Relaxed surfaces of KP4GaAl2Sn (P63mc)

Miller indices refer to the conventional cell with roughly a = 3.9 Å, c = 31.6 Å. A slab's termination, or an adsorbate's site, needn't be the most stable one. Unless it was free, the lattice is the bulk crystal's, which may come from another functional.

A (0001) slab (8 Al, 4 Ga, 4 K, 16 P and 4 Sn atoms), relaxed in r2SCAN+rVV10 with the first 26 atoms held:
36
Lattice="3.8813 0 0 0 6.7226 0 0 0 47.2194" pbc="T T F"
P 1.941 1.12 13.262
P 0 4.482 13.262
Al 0 2.241 13.989
Al 1.941 5.602 13.989
P 0 2.241 16.408
P 1.941 5.602 16.408
Al 0 0 17.143
Al 1.941 3.361 17.143
Sn 0 0 19.875
Sn 1.941 3.361 19.875
P 0 2.241 21.113
P 1.941 5.602 21.113
K 1.941 1.12 23.61
K 0 4.482 23.61
P 0 0 25.876
P 1.941 3.361 25.876
Ga 0 2.241 26.688
Ga 1.941 5.602 26.688
P 0 2.241 29.092
P 1.941 5.602 29.092
Al 1.941 1.12 29.819
Al 0 4.482 29.819
P 1.941 1.12 32.237
P 0 4.482 32.237
Al 0 0 32.973
Al 1.941 3.361 32.973
K 1.941 5.664 7.971
P 1.941 3.349 9.986
P 0 0.012 10.067
Ga 1.941 1.151 10.85
Ga 0 4.455 10.855
Sn 1.941 3.387 35.708
Sn 0 6.7 35.709
P 1.941 1.115 36.919
P 0 4.493 36.976
K 0 2.196 39.109

A (11-20) slab (24 Al, 12 Ga, 12 K, 48 P and 12 Sn atoms), relaxed in r2SCAN+rVV10:
108
Lattice="6.7226 0 0 0 31.6594 0 0 0 25.2632" pbc="T T F"
K 2.374 0.225 7.233
K 4.348 16.055 7.233
P 4.619 5.533 7.623
P 2.421 8.582 7.569
P 2.103 21.363 7.623
P 4.302 24.412 7.569
P 2.38 13.405 7.655
P 4.342 29.235 7.655
P 0.028 2.314 7.771
P 6.694 18.144 7.771
Sn 0.378 12.079 8.067
Sn 6.344 27.909 8.067
Ga 4.804 3.338 8.341
Al 2.585 6.371 8.275
Ga 1.919 19.168 8.341
Al 4.138 22.2 8.275
Al 0.477 9.418 8.385
Al 6.245 25.247 8.385
Al 3.333 9.371 9.606
Sn 3.346 12.094 9.578
K 1.114 15.737 9.572
Al 3.39 25.201 9.606
Sn 3.377 27.924 9.578
K 5.609 31.566 9.572
P 3.342 2.195 9.73
Ga 1.108 3.028 9.735
Al 5.592 6.186 9.666
P 5.588 13.348 9.651
P 3.381 18.025 9.73
Ga 5.615 18.858 9.735
Al 1.13 22.016 9.666
P 1.134 29.178 9.651
P 1.11 5.433 9.784
P 5.573 8.579 9.784
P 5.613 21.263 9.784
P 1.15 24.409 9.784
P 4.49 5.443 11.633
P 2.26 8.621 11.615
Sn 6.719 12.102 11.636
P 2.26 13.284 11.629
K 4.487 15.716 11.629
P 2.233 21.273 11.633
P 4.463 24.451 11.615
Sn 0.003 27.932 11.636
P 4.463 29.114 11.629
K 2.236 31.546 11.629
P 6.714 2.194 11.674
Ga 4.49 3.033 11.695
Al 2.251 6.205 11.712
Al 0.008 9.368 11.707
P 0.008 18.024 11.674
Ga 2.233 18.863 11.695
Al 4.471 22.034 11.712
Al 6.714 25.197 11.707
P 3.353 2.194 13.589
Ga 1.128 3.033 13.569
P 1.128 5.443 13.631
Al 5.613 6.205 13.551
P 5.621 8.621 13.648
Al 3.369 9.368 13.556
Sn 3.358 12.102 13.627
P 5.621 13.284 13.634
K 1.125 15.716 13.634
P 3.37 18.024 13.589
Ga 5.594 18.863 13.569
P 5.594 21.273 13.631
Al 1.11 22.034 13.551
P 1.102 24.451 13.648
Al 3.353 25.197 13.556
Sn 3.365 27.932 13.627
P 1.101 29.114 13.634
K 5.597 31.546 13.634
P 6.703 2.195 15.533
Ga 4.469 3.028 15.529
P 4.471 5.433 15.48
P 2.212 8.579 15.48
P 0.02 18.025 15.533
Ga 2.253 18.858 15.529
P 2.252 21.263 15.48
P 4.511 24.409 15.48
Al 2.231 6.186 15.597
P 2.227 13.348 15.612
Al 4.492 22.016 15.597
P 4.496 29.178 15.612
Al 6.694 9.371 15.657
Sn 6.707 12.094 15.686
K 4.475 15.737 15.692
Al 0.029 25.201 15.657
Sn 0.016 27.924 15.686
K 2.247 31.566 15.692
Ga 1.443 3.338 16.922
Al 3.838 9.418 16.878
Ga 5.28 19.168 16.922
Al 2.884 25.247 16.878
Al 5.946 6.371 16.988
Al 0.777 22.2 16.988
Sn 3.739 12.079 17.196
Sn 2.983 27.909 17.196
P 3.39 2.314 17.492
P 3.333 18.144 17.492
P 1.258 5.533 17.64
P 5.742 13.405 17.608
P 5.465 21.363 17.64
P 0.981 29.235 17.608
P 5.782 8.582 17.694
P 0.941 24.412 17.694
K 5.736 0.225 18.03
K 0.987 16.055 18.03

A (0001) slab (4 Al, 2 Ga, 2 K, 8 P and 2 Sn atoms), relaxed in r2SCAN+rVV10 with the first 12 atoms held:
18
Lattice="3.8813 0 0 -1.9406 3.3613 0 0 0 44.7225" pbc="T T F"
P 1.941 1.12 13.262
Al 0 2.241 13.989
P 0 2.241 16.408
Al 0 0 17.143
Sn 0 0 19.875
P 0 2.241 21.113
K 1.941 1.12 23.61
P 0 0 25.876
Ga 0 2.241 26.688
P 0 2.241 29.092
Al 1.941 1.12 29.819
P 1.941 1.12 32.237
K 0 2.241 7.806
P 0 0 10.044
Ga 1.941 1.12 10.873
Al 0 0 32.981
Sn 0 0 35.706
P 1.941 1.12 36.857

A (11-21) slab (24 Al, 12 Ga, 12 K, 48 P and 12 Sn atoms), relaxed in r2SCAN+rVV10 with the first 40 atoms held:
108
Lattice="6.7226 0 0 3.3613 31.7188 0 0 0 27.0293" pbc="T T F"
Sn 3.361 27.758 11.426
P 7.843 28.993 11.501
K 5.602 31.485 11.654
P 6.723 2.029 11.793
Ga 4.482 2.839 11.842
P 4.482 5.239 11.989
Al 2.241 5.964 12.034
P 2.241 8.378 12.182
Al 6.723 9.112 12.227
Sn 6.723 11.839 12.394
P 2.241 13.074 12.47
K 4.482 15.567 12.623
P 6.723 17.829 12.761
Ga 2.241 18.639 12.811
P 2.241 21.039 12.958
Al 4.482 21.764 13.002
P 4.482 24.178 13.15
Al 6.723 24.912 13.195
Sn 6.723 27.639 13.363
P 4.482 28.875 13.438
K 8.963 31.367 13.591
P 3.361 1.91 13.73
Ga 1.12 2.721 13.779
P 1.12 5.12 13.926
Al 5.602 5.845 13.971
P 5.602 8.26 14.119
Al 3.361 8.993 14.164
Sn 3.361 11.72 14.331
P 5.602 12.956 14.407
K 7.843 15.448 14.56
P 3.361 17.71 14.698
Ga 5.602 18.521 14.748
P 5.602 20.92 14.895
Al 7.843 21.645 14.939
P 7.843 24.06 15.087
Al 3.361 24.793 15.132
Sn 3.361 27.521 15.3
P 7.843 28.756 15.375
K 5.602 31.248 15.528
P 6.723 1.791 15.667
K 2.153 0.176 7.464
P 6.706 2.293 7.891
P 4.606 5.565 7.966
P 2.416 8.636 8.118
K 4.354 16.074 8.225
Ga 4.787 3.323 8.512
P 2.38 13.415 8.492
Al 2.572 6.377 8.648
Sn 7.092 12.087 8.844
Al 7.178 9.408 8.949
P 6.693 18.138 8.856
P 8.832 21.367 8.93
P 4.302 24.436 9.084
Ga 8.635 19.124 9.49
P 4.372 29.196 9.54
Al 4.144 22.172 9.614
K 8.949 31.557 9.652
P 3.325 2.106 9.839
Sn 6.4 27.859 9.764
Ga 1.083 2.929 9.873
Al 6.271 25.196 9.913
P 1.092 5.326 10.071
Al 5.572 6.085 10.052
Al 3.302 9.278 10.223
P 5.547 8.47 10.275
Sn 3.332 12.003 10.354
P 5.579 13.24 10.506
K 7.829 15.638 10.536
P 3.382 17.913 10.814
Ga 5.617 18.738 10.857
P 5.626 21.134 11.041
Al 7.872 21.878 11.021
P 7.893 24.259 11.247
Al 3.416 25.05 11.191
Ga 4.475 2.596 15.724
P 4.453 4.995 15.842
Al 2.208 5.741 15.949
P 2.183 8.132 16.024
Al 6.658 8.92 16.174
Sn 6.693 11.639 16.377
P 2.217 12.884 16.374
K 4.468 15.266 16.639
P 6.744 17.558 16.643
Ga 2.258 18.382 16.699
P 2.268 20.785 16.808
Al 4.514 21.521 16.918
P 4.541 23.915 16.991
Ga 1.46 2.842 17.127
Al 6.78 24.727 17.139
Sn 6.731 27.458 17.33
P 4.488 28.701 17.337
Al 5.935 5.858 17.383
Al 3.813 8.895 17.458
P 3.376 1.74 17.612
Sn 3.73 11.54 17.886
P 1.252 4.986 17.967
Ga 5.274 18.6 18.102
P 5.776 8.033 18.189
K 9.18 31.515 18.227
Al 7.506 21.638 18.349
P 5.742 12.814 18.396
Al 2.909 24.661 18.426
P 3.333 17.541 18.61
Sn 2.945 27.339 18.77
P 5.471 20.758 18.93
K 7.709 15.427 19.004
P 7.662 23.82 19.15
P 7.762 28.735 19.248

A (11-21) slab (24 Al, 12 Ga, 12 K, 48 P and 12 Sn atoms), relaxed in r2SCAN+rVV10 with the first 40 atoms held:
108
Lattice="6.7226 0 0 3.3613 31.7188 0 0 0 27.0293" pbc="T T F"
Sn 3.361 27.758 11.426
P 7.843 28.993 11.501
K 5.602 31.485 11.654
P 6.723 2.029 11.793
Ga 4.482 2.839 11.842
P 4.482 5.239 11.989
Al 2.241 5.964 12.034
P 2.241 8.378 12.182
Al 6.723 9.112 12.227
Sn 6.723 11.839 12.394
P 2.241 13.074 12.47
K 4.482 15.567 12.623
P 6.723 17.829 12.761
Ga 2.241 18.639 12.811
P 2.241 21.039 12.958
Al 4.482 21.764 13.002
P 4.482 24.178 13.15
Al 6.723 24.912 13.195
Sn 6.723 27.639 13.363
P 4.482 28.875 13.438
K 8.963 31.367 13.591
P 3.361 1.91 13.73
Ga 1.12 2.721 13.779
P 1.12 5.12 13.926
Al 5.602 5.845 13.971
P 5.602 8.26 14.119
Al 3.361 8.993 14.164
Sn 3.361 11.72 14.331
P 5.602 12.956 14.407
K 7.843 15.448 14.56
P 3.361 17.71 14.698
Ga 5.602 18.521 14.748
P 5.602 20.92 14.895
Al 7.843 21.645 14.939
P 7.843 24.06 15.087
Al 3.361 24.793 15.132
Sn 3.361 27.521 15.3
P 7.843 28.756 15.375
K 5.602 31.248 15.528
P 6.723 1.791 15.667
K 2.119 0.097 7.508
P 6.707 2.284 7.901
P 4.61 5.564 7.966
P 2.418 8.635 8.118
K 4.36 16.062 8.23
Ga 4.783 3.32 8.51
P 2.373 13.418 8.498
Al 2.575 6.376 8.647
Sn 7.085 12.084 8.833
Al 7.179 9.408 8.949
P 6.698 18.136 8.864
P 8.834 21.371 8.932
P 4.306 24.443 9.087
Ga 8.642 19.132 9.491
Al 4.147 22.183 9.614
P 4.376 29.194 9.55
Sn 6.437 27.881 9.708
K 8.94 31.536 9.656
P 3.325 2.102 9.836
Ga 1.086 2.931 9.878
Al 6.27 25.227 9.915
P 1.093 5.326 10.07
Al 5.573 6.085 10.052
Al 3.303 9.279 10.223
P 5.549 8.47 10.275
Sn 3.331 12.004 10.352
P 5.581 13.238 10.506
K 7.83 15.636 10.542
P 3.384 17.911 10.81
Ga 5.616 18.744 10.862
P 5.627 21.136 11.04
Al 7.872 21.886 11.022
P 7.889 24.265 11.244
Al 3.413 25.052 11.191
Ga 4.477 2.599 15.718
P 4.454 4.996 15.842
Al 2.208 5.742 15.949
P 2.183 8.132 16.024
Al 6.658 8.921 16.174
Sn 6.691 11.64 16.379
P 2.219 12.881 16.374
K 4.468 15.264 16.632
P 6.745 17.555 16.645
Ga 2.256 18.387 16.695
P 2.268 20.785 16.81
Al 4.514 21.524 16.919
P 4.54 23.916 16.991
Ga 1.458 2.842 17.126
Al 6.781 24.729 17.139
Sn 6.733 27.459 17.331
P 4.487 28.699 17.334
Al 5.936 5.86 17.385
Al 3.813 8.896 17.459
P 3.38 1.744 17.609
Sn 3.722 11.538 17.898
P 1.253 4.986 17.967
Ga 5.279 18.603 18.103
P 5.777 8.033 18.189
K 9.165 31.474 18.207
P 5.735 12.818 18.391
Al 7.505 21.642 18.351
Al 2.91 24.668 18.426
P 3.336 17.538 18.602
Sn 2.953 27.339 18.779
P 5.471 20.758 18.931
K 7.713 15.415 18.999
P 7.663 23.821 19.15
P 7.757 28.717 19.263
